Relaxed surfaces of In2SbTe (P4/mmm)

Miller indices refer to the conventional cell with roughly a = 4.4 Å, c = 6.1 Å. A slab's termination, or an adsorbate's site, needn't be the most stable one. Unless it was free, the lattice is the bulk crystal's, which may come from another functional.

A (113) slab (28 In, 14 Sb and 14 Te atoms), relaxed in r2SCAN+rVV10:
56
Lattice="6.1143 0 0 0 22.0302 0 0 0 26.1921" pbc="T T F"
Sb 3.057 21.18 7.289
In 0 21.052 7.413
Te 3.057 3.452 7.835
Te 0 14.4 7.784
In 0 3.454 8.245
In 3.057 14.38 8.271
Sb 3.057 7.588 8.915
Sb 0 18.541 8.897
In 0 7.388 9.031
In 3.057 18.855 8.999
Te 3.057 11.693 9.455
In 3.057 1.019 9.562
Te 0 0.874 9.802
In 0 12.173 9.76
In 3.057 5.069 10.405
In 0 16.003 10.4
Sb 3.057 16.275 10.515
Sb 0 4.979 10.787
In 3.057 9.227 11.336
Te 0 9.354 11.278
In 0 20.185 11.309
Te 3.057 20.371 11.529
In 3.057 13.378 12.071
Sb 3.057 2.58 12.282
Sb 0 13.686 12.293
In 0 2.424 12.418
In 0 6.757 13.096
Te 3.057 6.757 13.096
Te 0 17.773 13.096
In 3.057 17.773 13.096
In 0 11.091 13.774
Sb 3.057 10.935 13.91
Sb 0 21.859 13.899
In 3.057 0.137 14.121
Te 3.057 15.174 14.664
Te 0 4.161 14.914
In 3.057 4.288 14.856
In 0 15.36 14.883
Sb 0 8.536 15.405
Sb 3.057 19.27 15.677
In 3.057 8.446 15.787
In 0 19.542 15.792
In 0 1.342 16.432
Te 0 12.641 16.39
In 3.057 12.495 16.63
Te 3.057 1.822 16.737
In 0 6.127 17.161
In 3.057 16.691 17.193
Sb 3.057 5.927 17.277
Sb 0 17.004 17.295
In 0 10.061 17.947
In 3.057 21.165 17.921
Te 3.057 10.063 18.357
Te 0 21.145 18.408
In 0 14.493 18.78
Sb 3.057 14.365 18.903
